Relaxed structures: amorphous Ti64Ta31Si5 oxide

A learned potential made each cell by melting and quenching, and DFT then relaxed it at 0 K.

A cell of the glass, with its volume free (O69Si2Ta10Ti20), relaxed in r2SCAN+rVV10:
101
Lattice="11.0168 0 0 0 11.0168 0 0 0 11.0168" pbc="T T T"
O 0.852 7.263 0.042
O 3.689 7.878 0.105
Ta 9.331 10.546 0.105
Ta 9.948 3.401 0.47
O 8.122 7.568 0.467
O 2.526 10.558 0.52
Ti 4.143 0.349 0.649
O 9.976 1.3 0.595
O 5.808 5.024 0.553
O 9.91 5.31 0.631
Ti 1.138 8.987 0.622
Ti 1.168 1.089 0.695
O 0.862 3.015 0.718
O 8.086 3.045 0.976
Ti 6.222 3.183 0.973
O 2.998 1.849 1.053
O 10.313 8.924 1.106
Ti 2.769 3.706 1.224
O 5.734 1.331 1.311
O 7.886 10.18 1.377
O 4.909 9.916 1.641
O 4.407 3.692 2.067
O 5.872 7.266 2.081
Ta 3.893 8.138 2.072
Ti 7.442 8.219 2.075
O 3.649 6.217 2.21
O 2.07 8.62 2.164
O 0.862 0.524 2.398
O 1.698 4.606 2.5
Ti 5.265 5.439 2.502
O 10.012 3.447 2.55
Ta 6.516 0.024 2.676
O 6.792 4.122 2.807
Ti 8.22 3.114 3.182
O 8.468 7.276 3.153
O 7.72 1.355 3.309
O 6.841 9.421 3.493
Ta 0.342 4.342 3.68
O 5.006 0.528 3.799
O 10.517 6.005 3.846
O 4.107 8.259 3.969
Ti 0.949 0.527 4.215
O 0.767 2.551 4.317
Si 9.454 7.102 4.403
O 5.126 5.548 4.455
O 10.344 8.422 4.725
O 1.624 9.852 4.653
O 8.875 3.758 4.779
O 10.359 0.368 5.009
O 2.552 1.134 5.174
Ta 4.489 1.403 5.344
O 5.85 2.707 5.262
Ti 4.254 7.024 5.295
O 1.303 4.707 5.363
O 8.691 6.691 5.743
Ta 0.847 8.647 5.821
Ti 1.751 2.92 5.939
O 3.608 3.13 5.855
O 2.383 7.49 5.929
Ti 5.223 4.257 6.194
O 5.605 7.599 6.328
Si 8.444 3.707 6.362
O 3.699 5.579 6.479
O 7.027 4.461 6.638
Ti 9.788 0.727 6.738
O 5.102 0.339 6.779
O 0.516 1.833 6.824
O 8.633 2.141 6.786
O 0.183 6.869 6.879
Ti 1.913 5.747 7.008
O 8.714 10.282 7.059
O 9.563 4.564 7.196
O 0.443 9.794 7.237
Ti 9.479 6.366 7.401
O 1.574 3.873 7.678
O 4.841 3.913 8.002
O 2.713 10.913 8.01
O 7.886 7.626 8.061
Ti 6.045 7.652 8.062
O 4.029 8.546 8.337
Ta 4.486 10.436 8.318
O 10.45 0.753 8.576
Ti 0.471 2.557 8.601
O 6.279 9.469 8.555
Ti 8.206 9.539 8.575
O 2.3 6.21 8.7
Ti 1.038 10.702 8.825
O 5.414 6.341 9.169
O 9.821 6.427 9.23
O 1.543 1.527 9.613
O 10.177 3.351 9.621
Ti 2.864 7.696 9.552
O 1.671 9.038 9.55
O 9.595 9.014 9.741
Ta 4.935 4.579 9.756
O 8.075 10.964 9.816
O 4.696 0.297 9.931
O 5.902 2.997 10.208
O 3.255 4.397 10.615
O 0.339 10.619 10.723
Ta 9.904 7.118 10.931

A cell of the glass, with its volume free (O69SiTa10Ti21), relaxed in r2SCAN+rVV10:
101
Lattice="10.5901 0 0 0 10.5901 0 0 0 10.5901" pbc="T T T"
Ta 6.205 1.809 0.127
Ti 6.897 9.34 0.089
O 1.871 1.495 0.168
O 8.039 0.491 0.251
O 1.369 6.246 0.507
O 5.277 8.652 0.547
Ti 8.251 4.779 0.904
Ti 1.194 10.533 0.868
O 6.655 3.574 0.965
Si 4.933 7.174 1.049
O 4.301 1.877 1.102
O 9.493 3.576 1.052
O 9.107 6.522 1.258
O 6.292 6.4 1.507
O 7.871 8.848 1.64
O 6.121 0.478 1.691
Ti 2.883 3.019 1.736
O 0.948 8.716 1.809
O 10.224 0.585 2.034
Ta 0.304 6.869 2.01
O 2.699 10.549 2.075
Ti 8.386 0.138 2.29
O 3.943 4.515 2.285
O 3.923 7.313 2.332
O 1.249 2.811 2.404
Ti 9.957 2.51 2.523
Ti 4.474 0.663 2.724
O 8.194 1.84 2.661
Ti 5.937 4.465 2.726
O 7.772 5.088 2.771
O 0.201 5.213 2.928
Ta 7.745 7.139 2.907
Ti 2.572 8.823 2.932
O 1.841 6.976 3.317
O 3.515 2.137 3.545
O 9.622 7.656 3.462
O 4.253 9.556 3.518
O 6.311 8.163 3.655
O 6.093 3.097 3.806
Ta 3.47 5.915 3.761
O 5.337 5.628 4.03
O 8.124 10.071 4.084
O 9.778 3.211 4.187
O 5.665 0.681 4.351
O 2.377 4.442 4.357
O 1.736 9.277 4.421
Ti 0.406 4.46 4.591
O 7.88 6.628 4.778
Ti 5.707 9.427 4.79
O 10.431 0.705 5.321
Ti 2.898 2.751 5.258
Ti 9.452 7.224 5.384
Ta 6.214 2.226 5.535
O 3.382 6.754 5.474
O 7.964 1.651 5.672
O 0.049 5.908 5.685
O 2.684 1.006 5.818
Ta 8.776 10.484 5.835
O 1.119 3.215 5.994
O 4.421 3.377 6.028
O 9.983 8.903 6.024
Ta 1.347 10.311 5.952
O 4.497 9.162 6.154
O 7.129 9.146 6.358
O 6.814 3.77 6.65
O 5.669 6.607 6.764
O 5.608 1.055 6.911
O 2.121 8.741 7.004
Ti 5.286 4.875 7.249
Ta 3.705 7.518 7.209
O 8.534 6.843 7.253
O 9.416 4.26 7.475
Ti 6.953 7.808 7.613
O 8.632 0.148 7.797
Ti 0.618 3.371 7.812
O 0.771 10.562 7.782
O 3.647 5.502 7.94
Ti 4.961 10.35 8
O 2.36 2.867 8.174
Ti 7.774 3.872 8.303
O 5.059 8.403 8.342
Ti 9.757 5.991 8.441
O 3.438 0.377 8.595
O 0.901 5.079 8.646
O 6.249 4.888 8.737
O 2.474 7.382 8.798
Ta 1.158 8.985 8.842
O 10.334 2.231 8.898
O 10.442 7.601 8.963
Ti 9.251 0.826 9.296
O 7.674 2.382 9.315
O 7.477 8.317 9.302
O 4.988 2.495 9.419
Ti 3.176 2.022 9.506
O 5.98 0.112 9.561
O 8.571 5.229 9.619
Ta 2.572 5.603 9.767
O 10.419 10.131 10.056
O 2.195 9.415 10.308
O 2.808 3.867 10.56
O 4.165 6.267 10.554

A cell of the glass, with its volume free (O69Si2Ta10Ti20), relaxed in r2SCAN+rVV10:
101
Lattice="10.9383 0 0 0 10.9383 0 0 0 10.9383" pbc="T T T"
O 6.438 2.75 0.013
O 6.429 8.142 0.157
O 10.638 0.678 0.42
O 4.508 5.773 0.602
O 1.579 9.792 0.638
O 9.135 3.362 0.832
Ti 3.574 7.305 0.885
Ta 9.049 10.678 0.936
O 1.723 6.903 1.007
O 7.878 1.069 1.339
O 4.245 8.977 1.311
Ti 7.618 2.912 1.646
O 6.585 4.571 1.64
O 1.992 2.73 1.676
Ti 0.793 8.528 1.652
O 7.898 9.379 1.822
Ta 5.973 8.657 2.043
O 10.253 9.681 2.236
O 10.353 7.204 2.379
O 4.952 7.111 2.712
O 7.351 7.379 2.93
Si 1.491 3.237 3.125
O 1.249 4.855 3.071
Ti 6.11 5.649 3.091
O 1.837 8.399 3.108
Ta 8.973 8.423 3.278
O 5.916 10.037 3.298
O 8.163 2.765 3.389
O 0.064 2.551 3.524
O 5.379 1.712 3.835
Ti 0.105 6.072 3.795
O 4.81 4.589 3.851
O 3.309 10.811 3.893
O 2.637 2.887 4.232
O 9.872 4.792 4.344
O 7.232 5.378 4.485
Ti 2.7 9.259 4.507
O 8.785 9.878 4.525
Ti 5.001 0.036 4.599
Ta 9.521 2.886 4.709
O 9.443 7.212 4.679
Ta 4.449 3.027 4.834
O 0.977 6.655 5.265
O 4.356 8.949 5.277
Ti 8.408 5.947 5.715
O 1.472 9.718 5.72
O 8.188 1.637 5.843
O 6.091 3.456 6.042
O 7.366 7.618 5.992
O 6.412 10.288 6.028
Ti 8.192 10.714 6.046
O 4.304 1.283 6.052
O 10.674 1.977 6.061
O 8.834 3.971 6.222
Ti 5.857 8.379 6.376
O 3.774 3.755 6.649
O 4.956 6.67 6.627
O 0.725 4.427 6.992
Ta 0.728 6.378 7.143
Ta 7.474 3.091 7.309
Ti 5.168 4.976 7.281
O 7.157 5.365 7.342
O 9.661 6.229 7.313
O 2.573 6.834 7.304
O 1.919 1.041 7.356
Ta 0.692 2.625 7.542
Ti 1.574 9.955 7.521
O 9.078 10.027 7.473
Ti 3.575 1.991 7.598
O 0.307 8.355 7.707
O 3.074 9.293 7.988
O 7.377 1.415 8.276
O 5.691 8.515 8.272
Ti 3.884 7.476 8.36
O 5.87 3.508 8.615
O 2.305 3.106 8.686
O 8.565 3.892 8.822
Ti 8.319 5.938 8.806
Ti 9.888 9.008 8.818
O 4.468 1.18 8.866
O 4.59 5.599 8.919
O 8.36 7.856 8.959
O 10.612 2.395 9.062
O 1.047 6.164 9.082
O 0.456 10.38 9.166
Ti 6.112 1.443 9.594
Ti 6.885 9.037 9.684
O 6.982 5.704 10.027
O 3.446 7.675 10.068
Ti 9.862 3.764 10.194
O 9.613 5.625 10.221
O 8.705 9.989 10.17
O 6.257 10.693 10.189
O 2.124 1.101 10.401
Ta 5.563 4.58 10.521
Si 0.984 -0.001 10.613
Ti 0.387 6.388 10.638
O 10.678 8.089 10.592
Ta 2.193 2.957 10.72
O 3.946 3.42 10.742
O 0.713 4.225 10.778

A cell of the glass, with its volume free (O69SiTa10Ti21), relaxed in r2SCAN+rVV10:
101
Lattice="10.7824 0 0 0 10.7824 0 0 0 10.7824" pbc="T T T"
Ti 7.045 3.01 0.308
O 2.063 0.375 0.447
O 4.999 2.978 0.392
O 9.171 0.186 0.849
Ta 3.609 1.75 0.84
O 0.061 3.906 1.059
O 6.497 4.778 1.089
O 7.051 1.294 1.206
O 2.363 2.984 1.275
Ta 2.249 9.463 1.313
O 4.204 9.653 1.398
O 3.999 5.414 1.491
O 7.031 9.527 1.516
Ti 9.251 9.172 1.618
O 8.361 3.254 1.822
O 0.304 9.401 1.837
Ti 8.821 1.496 2.177
O 4.171 1.279 2.529
O 10.734 1.59 2.594
O 5.206 7.217 2.599
Ta 5.547 9.044 2.613
Ta 0.961 3.441 2.715
Ti 5.855 5.317 2.703
O 9.078 7.698 2.651
O 2.503 8.015 2.729
O 1.784 5.163 3.03
Ti 3.144 6.282 3.067
O 2.147 10.515 3.124
O 9.093 10.444 3.296
O 7.506 5.867 3.489
O 6.369 3.69 3.596
O 10.206 4.144 3.556
Ti 0.248 10.627 3.556
Ti 8.422 3.995 3.843
O 4.414 5.088 3.945
Si 8.093 7.36 3.869
O 8.498 2.098 4.037
O 2.032 2.44 3.983
O 6.929 8.485 3.995
Ti 3.245 1.127 4.219
O 4.49 9.704 4.172
O 6.664 0.333 4.564
Ti 2.539 8.919 4.597
O 0.73 9.08 4.645
O 3.194 7.053 4.858
Ti 5.126 3.723 4.994
Ta 8.436 0.543 5.234
O 4.463 2.085 5.161
O 10.452 0.402 5.256
O 8.861 7.22 5.265
O 2.413 0.061 5.556
O 8.715 4.395 5.563
Ti 5.935 9.742 5.651
O 5.334 8.057 6.1
O 7.854 9.645 6.196
O 6.322 4.18 6.254
O 0.914 4.637 6.482
O 2.402 8.563 6.507
O 3.784 4.883 6.601
Ti 0.928 10.142 6.595
Ta 3.851 7.054 6.747
O 8.432 1.515 6.824
Ti 9.9 4.845 6.83
Ti 8.804 8.118 6.843
O 10.331 9.009 7.059
O 5.299 10.607 7.072
O 0.264 0.897 7.618
O 9.544 6.429 7.663
O 4.984 2.499 7.796
O 5.454 6.318 7.805
Ta 5.471 4.349 7.949
Ta 2.192 4.456 7.876
O 2.356 6.502 8.009
O 2.221 2.578 8.063
O 9.67 3.581 8.092
Ti 9.474 1.579 8.395
O 7.722 7.873 8.422
O 4.042 8.271 8.437
O 1.738 10.033 8.463
Ti 5.146 0.907 8.555
Ti 1.973 8.199 8.882
Ti 5.766 7.884 9.024
O 8.721 0.102 9.109
Ti 1.631 1.125 9.061
O 3.88 4.609 9.222
O 0.985 4.683 9.327
O 0.252 7.739 9.36
O 6.521 4.227 9.471
Ti 9.313 7.246 9.514
O 3.653 1.062 9.63
O 6.521 1.4 9.675
O 6.082 9.655 9.693
O 0.241 2.017 9.797
O 8.647 2.712 10.119
Ta 10.189 3.98 10.144
O 9.222 5.623 10.308
O 5.501 6.812 10.402
Ta 7.458 10.67 10.553
O 2.381 8.272 10.656
O 8.77 8.607 10.716
Ti 4.891 5.062 10.77

A cell of the glass, with its volume free (O69Si2Ta10Ti20), relaxed in r2SCAN+rVV10:
101
Lattice="10.565 0 0 0 10.565 0 0 0 10.565" pbc="T T T"
O 6.141 4.602 0.032
O 3.856 6.327 0.108
O 7.388 8.986 0.111
O 10.112 2.385 0.192
O 2.442 8.863 0.202
O 8.737 4.697 0.485
Ti 9.492 9.286 0.575
O 0.374 10.396 0.773
O 2.473 1.416 0.949
O 5.539 1.813 1.071
Ti 9.798 6.14 1.111
O 8.561 0.312 1.185
Ti 3.331 7.645 1.212
O 1.666 6.506 1.313
O 4.93 8.614 1.32
Ta 3.789 2.635 1.443
O 7.969 6.776 1.399
Ti 6.906 5.2 1.581
Ti 10.109 1.358 1.684
O 2.584 4.212 1.651
Ti 6.619 8.328 1.793
Ti 7.02 1.201 1.981
O 9.972 8.117 2.108
O 8.568 2.426 2.333
O 5.771 6.523 2.266
O 5.414 4.062 2.575
O 10.478 4.966 2.622
O 6.574 10.183 2.696
Ti 2.048 5.459 3.073
O 3.473 6.721 3.056
O 3.551 2.23 3.214
O 0.328 2.354 3.175
O 7.779 4.598 3.274
O 10.101 10.487 3.317
O 1.882 9.117 3.424
Ta 9.473 3.664 3.634
O 6.513 1.914 3.716
O 6.956 7.856 3.721
Ti 0.151 8.7 3.69
O 1.057 6.726 4.143
Ta 5.084 7.173 4.121
O 4.551 9 4.067
Ta 6.118 3.826 4.329
O 2.543 4.261 4.267
Ti 6.147 0.359 4.725
Ti 3.04 9.832 4.726
Ti 0.072 0.91 4.781
O 1.914 0.892 4.81
O 9.489 7.504 4.838
O 4.321 0.687 5.023
O 9.217 2.146 4.988
Ta 3.126 2.497 5.109
O 5.757 5.59 5.068
O 7.709 9.947 5.112
O 9.823 4.851 5.269
Si 10.546 6.317 5.283
Ti 7.778 8.196 5.436
O 4.786 3.266 5.542
O 0.008 9.701 5.62
O 7.52 3.65 5.759
O 3.774 6.748 5.777
O 5.915 8.038 5.927
O 6.58 1.342 6.193
O 1.658 3.048 6.202
O 2.644 9.113 6.295
O 7.694 6.411 6.364
Ti 8.255 1.896 6.688
O 0.755 6.511 6.683
O 10.484 1.267 6.837
Ti 8.196 4.857 7.021
Ti 2.742 7.449 7.086
Ta 5.562 6.561 7.199
O 3.439 1.526 7.293
O 8.662 8.601 7.288
Ta 10.209 9.984 7.569
O 8.35 0.367 7.707
Ti 1.512 2.037 7.71
O 4.301 5.094 7.83
O 6.656 4.989 8.045
O 8.652 3.097 8.105
O 4.192 7.664 8.077
O 0.75 8.473 8.137
O 5.785 10.267 8.198
Si 4.643 0.905 8.298
O 9.507 5.412 8.262
O 6.616 7.597 8.496
O 5.559 2.238 8.635
O 1.138 0.357 8.716
Ta 0.278 6.684 8.704
Ta 7.373 9.286 8.714
O 0.907 3.271 8.788
O 2.084 6.227 8.811
Ta 5.217 4.024 9.077
O 9.327 9.711 9.37
O 3.739 0.406 9.533
Ti 9.787 3.731 9.616
O 3.606 3.656 10.111
O 0.391 5.205 10.286
O 9.953 7.47 10.271
Ti 2.139 10.563 10.309
Ti 2.401 5.246 10.56

A cell of the glass, with its volume free (O69SiTa10Ti21), relaxed in r2SCAN+rVV10:
101
Lattice="10.9425 0 0 0 10.9425 0 0 0 10.9425" pbc="T T T"
O 7.976 7.381 0.07
O 0.046 4.222 0.197
O 7.08 10.042 0.23
Ti 3.674 6.507 0.427
O 6.372 3.929 0.489
O 4.458 8.383 0.528
O 5.754 6.439 0.646
O 10.79 9.443 0.582
Ta 2.476 0.937 0.697
O 2.528 9.926 0.651
Ti 0.726 5.762 0.926
O 2.036 7.357 0.976
Ta 7.34 5.616 1.116
O 9.942 6.408 1.41
O 9.066 0.348 1.554
O 6.781 1.263 1.626
O 4.005 0.482 1.819
O 3.612 5.406 1.823
O 2.054 2.506 1.883
Ti 4.058 9.618 1.94
O 0.995 0.386 2.095
Ti 10.443 10.08 2.24
Ti 6.243 2.879 2.344
O 8.693 9.1 2.524
O 5.84 9.473 2.517
Ta 7.387 10.552 2.546
O 1.139 5.113 2.615
O 4.489 3.169 2.695
Ti 2.906 3.945 2.711
O 7.473 4.35 2.699
O 7.541 6.651 2.743
Ti 9.514 7.434 2.982
O 0.024 8.425 3.102
O 10.521 2.776 3.509
O 3.217 9.106 3.458
Ta 1.094 1.55 3.664
O 9.751 5.661 3.909
O 6.565 2.449 4.012
O 10.787 0.045 4.129
Ti 0.137 4.35 4.144
O 7.628 0.218 4.249
O 2.793 0.829 4.29
O 1.925 3.418 4.31
Ta 7.803 5.523 4.46
O 8.277 7.551 4.7
Ti 3.212 10.148 4.934
O 8.47 3.691 5.343
O 6.197 5.06 5.32
Ti 7.638 1.876 5.364
O 4.883 10.194 5.629
O 3.974 3.268 5.667
O 0.926 1.57 5.786
O 0.04 4.369 5.996
Ta 10.635 0.006 6.121
O 9.964 9.135 6.124
O 1.863 9.588 6.089
O 9.168 1.067 6.278
O 8.602 5.964 6.415
Ti 2.416 2.606 6.491
Ti 5.353 3.828 6.513
Ta 8.384 8.163 6.529
O 6.39 2.198 6.57
O 6.415 7.57 6.707
Ti 9.406 4.43 6.903
O 7.448 9.776 6.853
Ti 5.628 9.517 7.123
O 4.294 5.367 7.278
O 4.085 8.237 7.391
O 3.332 1.448 7.472
Ti 2.295 8.426 7.522
O 1.772 6.682 7.674
O 2.142 3.833 7.796
O 0.288 10.911 7.932
Ta 5.458 6.659 8.109
O 8.343 3.448 8.238
O 8.937 7.75 8.361
O 5.154 10.673 8.411
O 5.283 3.276 8.519
O 10.067 5.222 8.642
Ti 2.653 5.391 8.586
Ti 4.689 1.425 8.803
O 10.738 2.394 8.825
O 6.626 5.389 8.773
O 1.887 9.055 9.125
Si 10.832 0.819 9.236
O 6.085 8.252 9.188
O 4.069 6.498 9.485
Ta 6.967 3.478 9.577
O 9.377 0.258 9.73
O 6.542 1.57 9.755
Ti 9.915 3.641 9.838
Ta 9.387 6.691 9.797
O 0.178 7.144 10.23
O 3.655 1.562 10.279
O 1.021 0.798 10.379
O 2.236 5.352 10.444
O 8.459 5.014 10.511
O 8.588 2.59 10.671
Ti 8.04 0.748 10.833
Ti 1.318 8.707 10.826
Ti 6.305 8.4 10.929
